Relaxed surfaces of Co2Si (Pnma)

Miller indices refer to the conventional cell with roughly a = 4.8 Å, b = 3.7 Å, c = 7.0 Å. A slab's termination, or an adsorbate's site, needn't be the most stable one. Unless it was free, the lattice is the bulk crystal's, which may come from another functional.

A (013) slab (48 Co and 24 Si atoms, net moment 21.7 μB), relaxed in PBEsol:
72
Lattice="4.8065 0 0 0 13.0315 0 0 0 24.2046" pbc="T T F"
Si 1.497 1.592 7.054
Co 0.902 3.826 7.12
Si 0.906 8.108 7.054
Co 1.501 10.342 7.12
Si 3.404 4.014 7.237
Co 2.194 5.965 7.153
Si 3.806 10.53 7.237
Co 0.209 12.481 7.153
Co 3.973 1.77 7.3
Co 3.237 8.286 7.3
Co 4.578 6.136 7.376
Co 2.632 12.652 7.376
Co 2.242 2.835 8.963
Si 0.917 5.04 9.047
Co 0.162 9.351 8.963
Si 1.486 11.556 9.047
Co 0.823 0.708 9.066
Co 1.58 7.224 9.066
Si 3.349 0.859 9.272
Co 4.628 3.046 9.298
Co 3.22 5.176 9.279
Si 3.86 7.374 9.272
Co 2.582 9.562 9.298
Co 3.99 11.692 9.279
Co 0.175 6.251 10.938
Co 2.228 12.766 10.938
Si 0.963 1.948 10.995
Co 1.572 4.122 11.002
Si 1.441 8.464 10.995
Co 0.831 10.638 11.002
Co 3.245 2.083 11.225
Co 3.965 8.599 11.225
Si 3.852 4.267 11.251
Co 2.578 6.477 11.306
Si 3.358 10.782 11.251
Co 4.632 12.993 11.306
Co 0.175 3.139 12.899
Co 2.228 9.654 12.899
Co 1.562 1.017 12.979
Si 1.449 5.349 12.954
Co 0.841 7.532 12.979
Si 0.955 11.865 12.954
Si 3.844 1.152 13.21
Co 3.976 5.494 13.203
Si 3.366 7.668 13.21
Co 3.234 12.01 13.203
Co 2.578 3.365 13.266
Co 4.631 9.881 13.266
Co 0.178 0.054 14.906
Si 1.457 2.241 14.933
Co 0.817 4.439 14.925
Co 2.225 6.57 14.906
Si 0.946 8.757 14.933
Co 1.587 10.955 14.925
Co 3.983 2.392 15.139
Co 3.227 8.908 15.139
Co 2.565 0.265 15.241
Si 3.321 4.576 15.158
Co 4.645 6.781 15.241
Si 3.889 11.091 15.158
Co 2.175 3.48 16.829
Co 0.229 9.996 16.829
Co 0.834 1.33 16.905
Co 1.569 7.846 16.905
Si 1.001 5.601 16.968
Si 1.402 12.117 16.968
Co 4.598 3.65 17.051
Co 3.306 5.79 17.084
Co 2.612 10.166 17.051
Co 3.904 12.306 17.084
Si 3.31 1.508 17.151
Si 3.9 8.023 17.151

A (210) slab (48 Co and 24 Si atoms, net moment 21.3 μB), relaxed in PBEsol:
72
Lattice="6.9732 0 0 0 8.7731 0 0 0 24.7696" pbc="T T F"
Co 1.51 0.205 7.097
Si 0.705 2.377 7.062
Co 1.976 4.592 7.097
Si 2.782 6.764 7.062
Co 2.998 2.232 7.286
Co 0.488 6.619 7.286
Si 4.299 4.11 7.564
Co 6.575 4.292 7.576
Si 6.16 8.497 7.564
Co 3.885 8.679 7.576
Co 5.421 1.957 7.671
Co 5.039 6.344 7.671
Co 1.543 3.282 9.033
Co 1.944 7.669 9.033
Co 0.441 0.986 9.138
Co 3.046 5.372 9.138
Si 2.762 1.034 9.16
Si 0.724 5.421 9.16
Co 3.953 2.946 9.563
Si 6.252 2.877 9.634
Si 4.208 7.264 9.634
Co 6.507 7.333 9.563
Co 5.042 0.655 9.707
Co 5.418 5.042 9.707
Co 1.957 1.989 11.047
Co 1.53 6.375 11.047
Si 2.757 4.15 11.074
Si 0.729 8.536 11.074
Co 0.444 4.077 11.186
Co 3.043 8.463 11.186
Co 6.525 1.643 11.561
Co 3.935 6.03 11.561
Si 4.229 1.563 11.673
Co 5.009 3.73 11.726
Si 6.231 5.949 11.673
Co 5.451 8.116 11.726
Co 1.522 0.657 13.044
Co 1.965 5.043 13.044
Si 0.742 2.824 13.097
Si 2.745 7.211 13.097
Co 3.038 2.743 13.208
Co 0.448 7.13 13.208
Co 3.93 0.31 13.584
Co 6.53 4.696 13.584
Si 6.244 0.237 13.696
Co 5.443 2.398 13.723
Si 4.216 4.623 13.696
Co 5.017 6.784 13.723
Si 2.765 1.509 15.136
Co 1.555 3.731 15.063
Si 0.722 5.896 15.136
Co 1.931 8.118 15.063
Co 0.467 1.44 15.207
Co 3.02 5.827 15.207
Co 3.927 3.401 15.631
Si 6.249 3.353 15.61
Si 4.211 7.739 15.61
Co 6.532 7.787 15.631
Co 5.029 1.104 15.737
Co 5.43 5.491 15.737
Co 1.934 2.43 17.099
Co 1.552 6.816 17.099
Co 3.088 0.094 17.194
Si 0.813 0.276 17.205
Co 0.399 4.481 17.194
Si 2.674 4.663 17.205
Co 6.485 2.154 17.484
Co 3.975 6.541 17.484
Si 4.191 2.009 17.708
Co 4.997 4.181 17.672
Si 6.269 6.396 17.708
Co 5.463 8.568 17.672

A (211) slab (48 Co and 24 Si atoms, net moment 24.2 μB), relaxed in PBEsol:
72
Lattice="7.8798 0 0 -3.4178 8.0799 0 0 0 24.9869" pbc="T T F"
Co 3.134 7.041 7.226
Si 5.15 3.317 7.309
Co 5.013 5.676 7.512
Si 0.689 0.05 7.635
Co 6.941 1.748 7.562
Si 1.048 3.019 7.565
Co -0.77 4.341 7.733
Co -0.826 6.843 7.722
Co 2.631 1.364 7.777
Co 1.316 5.599 7.881
Si 1.164 7.939 7.989
Co 3.129 3.794 8.235
Co 4.775 1.856 8.979
Si 3.343 5.883 9.165
Co 6.577 0.146 9.36
Co 0.83 1.416 9.509
Co 5.215 4.346 9.519
Si -1.049 2.676 9.638
Si -0.645 5.612 9.583
Co 0.951 3.968 9.667
Co -2.526 6.903 9.655
Co 3.039 0.105 9.787
Si 2.857 2.389 10.034
Co 1.408 6.448 10.223
Co 3.057 4.473 10.897
Si 5.021 0.471 11.052
Co 4.858 2.76 11.335
Si 1.08 0.205 11.44
Co -0.894 4.051 11.449
Co 3.536 6.968 11.431
Co 7.05 1.428 11.567
Si 5.089 5.284 11.631
Co -0.79 6.599 11.619
Co 1.314 2.702 11.72
Si 1.147 4.993 11.986
Co 3.116 0.984 12.184
Co 1.346 7.096 12.803
Si 3.315 3.087 13.001
Co 3.148 5.378 13.266
Co 5.252 1.481 13.368
Si -0.627 2.796 13.356
Co -2.588 6.652 13.42
Co 5.356 4.029 13.538
Si 3.382 7.875 13.547
Co 0.926 1.112 13.556
Co -0.396 5.32 13.652
Si -0.559 7.609 13.935
Co 1.405 3.607 14.09
Co 3.054 1.632 14.764
Si 1.605 5.691 14.953
Co 1.423 7.974 15.2
Co 6.988 1.177 15.332
Co 3.511 4.112 15.32
Si 5.511 5.404 15.349
Si 5.107 2.468 15.404
Co -0.753 3.734 15.468
Co 3.632 6.664 15.478
Co -2.115 7.934 15.627
Si 1.119 2.197 15.822
Co -0.313 6.223 16.008
Co 1.333 4.286 16.752
Si 3.298 0.141 16.998
Co 3.146 2.481 17.106
Co 1.831 6.716 17.21
Co 5.288 1.237 17.264
Co 5.232 3.739 17.254
Si 3.414 5.061 17.421
Co -2.479 6.332 17.425
Si 3.773 8.03 17.352
Co -0.551 2.404 17.475
Si -0.688 4.763 17.677
Co 1.328 1.039 17.761

A (101) slab (24 Co and 12 Si atoms, net moment 11.9 μB), relaxed in PBEsol:
36
Lattice="3.6696 0 0 0 8.4693 0 0 0 25.1457" pbc="T T F"
Si 0.917 6.95 7.12
Co 2.752 0.076 7.416
Si 0.917 1.481 7.736
Co 2.752 2.813 7.714
Co 0.917 4.537 7.689
Co 2.752 6.262 8.162
Co 0.917 8.013 9.112
Si 2.752 4.301 9.4
Co 2.752 1.18 9.552
Co 0.917 2.962 9.551
Co 0.917 5.604 9.862
Si 2.752 7.298 10.221
Si 0.917 1.157 10.971
Co 2.752 2.876 11.302
Co 2.752 5.489 11.629
Co 0.917 7.323 11.613
Si 0.917 4.172 11.805
Co 2.752 0.525 12.138
Co 0.917 2.203 13.007
Si 2.752 7.025 13.34
Co 2.752 3.874 13.533
Co 0.917 5.708 13.516
Co 0.917 8.322 13.844
Si 2.752 1.571 14.175
Si 0.917 3.899 14.925
Co 2.752 5.593 15.284
Co 0.917 1.548 15.593
Co 2.752 8.235 15.594
Si 0.917 6.896 15.745
Co 2.752 3.184 16.034
Co 0.917 4.936 16.984
Si 2.752 1.246 17.41
Co 0.917 8.384 17.432
Co 2.752 6.66 17.457
Co 0.917 2.652 17.73
Si 2.752 4.247 18.026

A (212) slab (48 Co and 24 Si atoms, net moment 25.6 μB), relaxed in PBEsol:
72
Lattice="8.4693 0 0 2.7278 8.3382 0 0 0 24.9604" pbc="T T F"
Si 9.789 7.108 7.19
Co 8.387 0.69 7.592
Co 1.648 4.837 7.73
Co 5.722 0.538 7.796
Si 1.525 2.504 7.969
Co 3.334 6.715 8.116
Si 3.878 4.502 8.214
Co 2.152 0.307 8.271
Co 3.902 2.179 8.543
Co 8.189 6.291 8.564
Si 6.981 2.127 8.732
Co 5.6 6.26 8.803
Co 8.363 3.929 9.129
Si 6.904 8.078 9.201
Co 5.668 3.797 9.424
Co 10.01 8.015 9.43
Co 0.508 1.541 9.831
Si 10.076 5.737 9.774
Co 2.211 3.547 9.919
Si 3.857 7.7 10.047
Co 5.478 1.289 10.258
Co 3.895 5.427 10.332
Si 7.028 5.302 10.441
Co 2.886 1.156 10.525
Co 8.306 7.185 10.941
Si 4.188 2.996 10.97
Co 7.3 2.913 11.12
Co 5.719 7.029 11.206
Si 7.311 0.649 11.516
Co 8.989 4.766 11.542
Si 1.154 2.607 11.726
Co 10.674 6.809 11.667
Co 5.502 4.529 11.99
Co 1.164 0.343 12.087
Si 4.285 0.238 12.237
Co 2.883 4.371 12.282
Co 5.587 2.089 12.678
Si 4.184 6.222 12.723
Co 7.305 6.117 12.873
Co 2.967 1.931 12.97
Si 7.315 3.853 13.234
Co 8.992 7.989 13.293
Co 7.95 1.694 13.418
Si 9.627 5.811 13.444
Co 1.169 3.547 13.84
Co 5.478 7.769 13.754
Si 4.281 3.463 13.991
Co 2.891 7.613 14.02
Co 5.583 5.304 14.436
Si 1.441 1.158 14.519
Co 4.574 1.033 14.628
Co 2.991 5.171 14.702
Si 7.34 7.099 14.914
Co 6.258 2.913 15.042
Co 7.962 4.919 15.129
Si 6.862 0.722 15.186
Co 2.801 2.663 15.536
Co 9.656 6.783 15.531
Co 8.576 2.53 15.832
Si 4.293 6.72 15.759
Co 2.869 0.2 16.158
Si 1.488 4.333 16.228
Co 0.28 0.169 16.397
Co 4.567 4.281 16.418
Si 4.591 1.958 16.746
Co 6.318 6.153 16.69
Co 7.863 8.083 16.844
Si 6.944 3.956 16.991
Co 6.821 1.623 17.23
Co 2.747 5.922 17.165
Co 8.551 5.77 17.368
Si 9.878 7.69 17.77

A (010) slab (24 Co and 12 Si atoms, net moment 14.7 μB), relaxed in PBEsol:
36
Lattice="4.8065 0 0 0 6.9732 0 0 0 23.194" pbc="T T F"
Si 3.938 0.484 6.92
Si 1.534 3.003 6.92
Co 1.577 0.637 7.002
Co 3.98 2.85 7.002
Co 2.354 5.157 7.022
Co 4.757 5.303 7.022
Co 0.138 1.532 8.847
Co 2.542 1.955 8.847
Si 3.37 4.167 8.81
Si 0.966 6.293 8.81
Co 0.838 3.936 8.854
Co 3.241 6.524 8.854
Co 1.567 0.447 10.683
Si 3.846 0.744 10.689
Si 1.443 2.743 10.689
Co 3.971 3.04 10.683
Co 2.237 5.01 10.658
Co 4.64 5.449 10.658
Co 0.166 1.524 12.536
Co 2.569 1.963 12.536
Co 0.836 3.933 12.511
Si 3.364 4.23 12.505
Si 0.96 6.229 12.505
Co 3.239 6.527 12.511
Co 1.566 0.449 14.34
Co 3.969 3.037 14.34
Co 2.265 5.018 14.347
Co 4.668 5.442 14.347
Si 3.84 0.68 14.384
Si 1.437 2.807 14.384
Co 0.05 1.67 16.172
Co 2.453 1.816 16.172
Co 0.826 4.123 16.192
Co 3.23 6.337 16.192
Si 3.272 3.97 16.274
Si 0.869 6.489 16.274

A (112) slab (40 Co and 20 Si atoms, net moment 20.6 μB), relaxed in PBEsol:
60
Lattice="6.0472 0 0 -1.5936 9.0915 0 0 0 24.491" pbc="T T F"
Si 4.578 2.33 7.199
Co 0.176 3.928 7.25
Si -0.931 8.938 7.158
Co 2.575 1.19 7.322
Co 2.097 5.594 7.537
Co 4.284 6.863 7.653
Co 0.898 7.816 7.885
Co 4.56 0.039 8.056
Co 4.045 4.429 8.248
Si 2.09 3.262 8.255
Co 0.381 1.709 8.412
Si 0.035 5.805 8.492
Si 2.744 7.116 9.229
Si 2.433 0.459 9.436
Co 4.027 2.075 9.376
Co -1.17 8.446 9.482
Co -0.099 3.788 9.685
Co 2.118 4.98 9.888
Co 4.536 5.989 10.12
Co 0.726 7.176 10.345
Co 1.822 2.528 10.48
Si -0.189 1.412 10.585
Co 2.662 8.896 10.665
Si 3.936 3.902 10.774
Si 0.524 5.202 11.496
Co 1.805 0.202 11.583
Co 2.635 6.58 11.735
Si 4.657 7.686 11.67
Co 3.721 1.904 11.912
Co -0.104 3.119 12.134
Co 2.331 4.101 12.357
Co 4.553 5.316 12.579
Co 5.639 0.64 12.756
Si 2.023 8.625 12.821
Co 0.422 7.018 12.908
Si 1.703 2.018 12.995
Si 4.338 3.318 13.717
Co 4.019 7.416 13.826
Si 2.415 5.808 13.906
Co 0.405 4.692 14.011
Co 1.501 0.044 14.146
Co 3.738 1.231 14.371
Co 0.109 2.24 14.603
Co 2.326 3.432 14.806
Co 1.803 7.865 15.009
Co 4.247 5.145 15.115
Si -0.207 6.761 15.055
Si 5.53 0.104 15.262
Si 2.192 1.415 15.999
Co 1.845 5.511 16.079
Co 4.229 2.791 16.243
Si 0.137 3.958 16.237
Co 3.714 7.181 16.435
Co -0.265 8.496 16.606
Co 3.99 0.357 16.838
Co 0.13 1.626 16.954
Co 2.051 3.292 17.241
Co -0.348 6.03 17.169
Si 3.696 4.89 17.292
Si 1.564 7.373 17.333

A (102) slab (32 Co and 16 Si atoms, net moment 15.9 μB), relaxed in PBEsol:
48
Lattice="3.6696 0 0 0 11.8759 0 0 0 25.174" pbc="T T F"
Co 0.917 11.097 7.221
Co 2.752 0.523 7.257
Co 2.752 5.448 7.598
Si 0.917 4.284 8.048
Co 2.752 2.871 8.072
Si 2.752 10.243 8.246
Si 0.917 1.331 8.324
Si 2.752 7.538 8.583
Co 0.917 8.881 8.638
Co 0.917 6.356 9.142
Co 2.752 1.048 9.703
Co 0.917 11.121 9.676
Co 2.752 4.651 9.813
Co 0.917 2.916 9.922
Co 2.752 9.407 10.341
Co 2.752 6.84 10.879
Si 0.917 8.216 10.93
Si 0.917 5.135 11.113
Si 2.752 2.71 11.239
Si 2.752 11.416 11.412
Co 0.917 0.934 11.461
Co 0.917 10.241 12.021
Co 0.917 3.152 12.523
Co 2.752 4.904 12.451
Co 0.917 6.768 12.723
Co 2.752 8.52 12.651
Co 2.752 1.431 13.154
Co 2.752 10.738 13.713
Si 0.917 0.256 13.762
Si 0.917 8.962 13.935
Si 2.752 6.537 14.061
Si 2.752 3.456 14.244
Co 0.917 4.832 14.295
Co 0.917 2.266 14.833
Co 2.752 8.756 15.252
Co 0.917 7.021 15.361
Co 2.752 0.551 15.498
Co 0.917 10.624 15.471
Co 2.752 5.316 16.032
Co 2.752 2.791 16.536
Si 0.917 4.134 16.591
Si 0.917 1.429 16.928
Si 2.752 10.341 16.85
Si 2.752 7.388 17.126
Co 0.917 8.801 17.102
Co 0.917 6.224 17.576
Co 0.917 11.149 17.917
Co 2.752 0.575 17.953

A (103) slab (40 Co and 20 Si atoms, net moment 20.9 μB), relaxed in PBEsol:
60
Lattice="3.6696 0 0 0 16.0171 0 0 0 23.9977" pbc="T T F"
Si 2.752 1.845 7.134
Co 2.752 12.678 7.168
Co 2.752 7.69 7.492
Co 0.917 0.286 7.575
Co 2.752 4.158 7.841
Co 0.917 6.232 7.813
Si 0.917 11.591 7.81
Si 2.752 14.93 7.82
Co 2.752 10.148 8.022
Co 0.917 2.557 8.263
Si 0.917 8.576 8.507
Co 0.917 13.823 8.52
Co 2.752 0.963 9.217
Si 2.752 6.079 9.154
Co 2.752 12.193 9.47
Co 0.917 4.547 9.611
Co 0.917 10.459 9.817
Si 2.752 3.168 9.901
Co 2.752 8.598 9.928
Si 0.917 15.896 9.938
Co 2.752 14.542 10.174
Co 0.917 6.891 10.306
Co 0.917 2.078 10.677
Si 0.917 12.915 10.658
Si 2.752 10.506 11.182
Co 2.752 5.276 11.259
Co 2.752 0.481 11.638
Co 0.917 8.849 11.727
Si 0.917 4.214 12.042
Si 2.752 7.476 11.955
Co 2.752 12.903 12.023
Co 0.917 14.804 11.975
Co 2.752 2.841 12.271
Co 0.917 11.209 12.36
Co 0.917 6.414 12.739
Si 0.917 1.184 12.816
Co 2.752 9.613 13.321
Si 2.752 14.793 13.34
Co 2.752 4.799 13.692
Co 0.917 13.166 13.823
Co 0.917 3.092 14.07
Si 0.917 8.522 14.097
Si 2.752 11.811 14.059
Co 2.752 1.231 14.181
Co 2.752 7.143 14.387
Co 0.917 15.515 14.528
Si 0.917 5.611 14.844
Co 0.917 10.727 14.781
Si 2.752 3.114 15.49
Co 2.752 13.884 15.478
Co 2.752 9.133 15.735
Co 0.917 1.542 15.975
Si 2.752 0.099 16.187
Co 2.752 5.458 16.185
Co 0.917 7.532 16.156
Si 0.917 12.778 16.177
Co 2.752 11.404 16.423
Co 0.917 4 16.506
Co 0.917 15.03 16.83
Si 0.917 9.845 16.864

A (111) slab (32 Co and 16 Si atoms, net moment 18.3 μB), relaxed in PBEsol:
48
Lattice="6.0472 0 0 2.2268 7.5586 0 0 0 24.822" pbc="T T F"
Co 2.536 6.508 7.164
Si 6.681 5.153 7.321
Si 5.809 1.176 7.486
Co 6.345 7.286 8.033
Co 4.532 5.592 8.168
Co 5.963 3.264 8.369
Co 2.468 4.292 8.363
Co 1.793 0.353 8.631
Co 3.718 2.046 8.554
Si 2.417 6.4 9.35
Si 1.695 2.5 9.53
Co 6.464 5.325 9.717
Co 5.611 1.098 9.756
Si 4.37 3.963 9.806
Si 3.591 0.074 10.158
Co 4.243 6.105 10.678
Co 2.337 4.379 10.888
Co 6.156 3.159 11.032
Co 3.717 2.175 11.084
Co 1.493 0.936 11.214
Co 7.837 6.769 11.459
Si 6.258 5.244 12.009
Si 5.525 1.371 12.271
Co 4.248 4.217 12.388
Co 5.62 7.524 12.434
Si 2.116 2.811 12.551
Si 3.61 6.496 12.813
Co 2.031 4.972 13.363
Co 6.148 3.247 13.608
Co 3.924 2.007 13.738
Co 1.484 1.024 13.79
Co 7.53 7.362 13.934
Co 5.625 5.635 14.143
Si 4.05 4.109 14.664
Si 3.271 0.219 15.016
Co 2.03 3.084 15.066
Co 3.404 6.416 15.105
Si 5.946 1.683 15.292
Si 7.45 5.341 15.472
Co 5.848 3.829 16.191
Co 3.923 2.136 16.268
Co 1.678 0.918 16.453
Co 7.399 7.449 16.459
Co 5.336 6.148 16.654
Co 3.523 4.455 16.789
Si 1.832 3.007 17.336
Si 3.186 6.588 17.501
Co 7.331 5.233 17.658

A (101) slab (24 Co and 12 Si atoms, net moment 11.6 μB), relaxed in PBEsol:
36
Lattice="3.6696 0 0 0 8.4693 0 0 0 25.0366" pbc="T T F"
Co 0.917 8.221 7.197
Si 2.752 4.271 7.404
Co 2.752 1.13 7.594
Co 0.917 2.988 7.567
Co 0.917 5.604 7.786
Si 2.752 7.136 7.984
Si 0.917 1.197 8.999
Co 2.752 2.853 9.306
Co 0.917 7.311 9.542
Co 2.752 5.489 9.581
Si 0.917 4.169 9.735
Co 2.752 0.52 10.149
Co 0.917 2.221 11.008
Si 2.752 7.013 11.295
Co 2.752 3.9 11.496
Co 0.917 5.701 11.46
Co 0.917 8.303 11.801
Si 2.752 1.579 12.162
Si 0.917 3.877 12.874
Co 2.752 5.622 13.236
Co 0.917 1.555 13.54
Co 2.752 8.224 13.576
Si 0.917 6.912 13.742
Co 2.752 3.234 14.028
Co 0.917 4.935 14.888
Si 2.752 1.287 15.302
Co 2.752 6.614 15.495
Co 0.917 8.436 15.455
Co 0.917 2.603 15.73
Si 2.752 4.259 16.038
Si 0.917 6.789 17.053
Co 2.752 8.321 17.251
Co 0.917 4.325 17.443
Co 2.752 2.468 17.469
Si 0.917 1.185 17.633
Co 2.752 5.704 17.84

A (012) slab (40 Co and 20 Si atoms, net moment 18.8 μB), relaxed in PBEsol:
60
Lattice="4.8065 0 0 0 10.1237 0 0 0 26.4572" pbc="T T F"
Si 0.881 1.491 7.121
Co 3.242 1.617 7.299
Co 2.163 9.516 7.538
Co 4.562 9.684 7.725
Co 0.881 7.405 7.897
Si 3.373 7.607 7.973
Si 1.456 5.228 8.265
Co 3.937 5.411 8.455
Co 0.154 3.104 8.603
Co 2.554 3.329 8.871
Co 1.585 0.974 9.204
Si 3.882 1.175 9.367
Si 0.914 8.954 9.573
Co 3.219 9.145 9.769
Co 2.227 6.791 9.9
Co 4.612 7.052 10.184
Co 0.797 4.72 10.393
Si 3.319 4.906 10.56
Si 1.454 2.6 10.792
Co 3.97 2.778 10.984
Co 0.175 0.391 11.204
Co 2.581 0.698 11.508
Co 1.572 8.44 11.664
Si 3.85 8.627 11.878
Si 0.96 6.3 12.054
Co 3.244 6.481 12.266
Co 2.224 4.131 12.427
Co 4.625 4.421 12.749
Co 0.84 2.057 12.91
Si 3.372 2.247 13.115
Si 1.434 10.02 13.342
Co 3.966 0.086 13.548
Co 0.181 7.846 13.708
Co 2.582 8.136 14.03
Co 1.562 5.785 14.191
Si 3.846 5.966 14.403
Si 0.956 3.639 14.579
Co 3.234 3.827 14.794
Co 2.226 1.445 14.949
Co 4.631 1.752 15.253
Co 0.837 9.489 15.473
Si 3.352 9.667 15.665
Si 1.487 7.361 15.897
Co 4.009 7.546 16.064
Co 0.194 5.215 16.273
Co 2.579 5.475 16.558
Co 1.587 3.122 16.689
Si 3.893 3.313 16.884
Si 0.924 0.968 17.091
Co 3.221 1.169 17.254
Co 2.252 8.937 17.586
Co 4.653 9.162 17.854
Co 0.87 6.856 18.002
Si 3.351 7.039 18.192
Si 1.434 4.66 18.484
Co 3.925 4.861 18.561
Co 0.244 2.583 18.732
Co 2.644 2.751 18.919
Co 1.565 0.525 19.159
Si 3.926 0.652 19.336
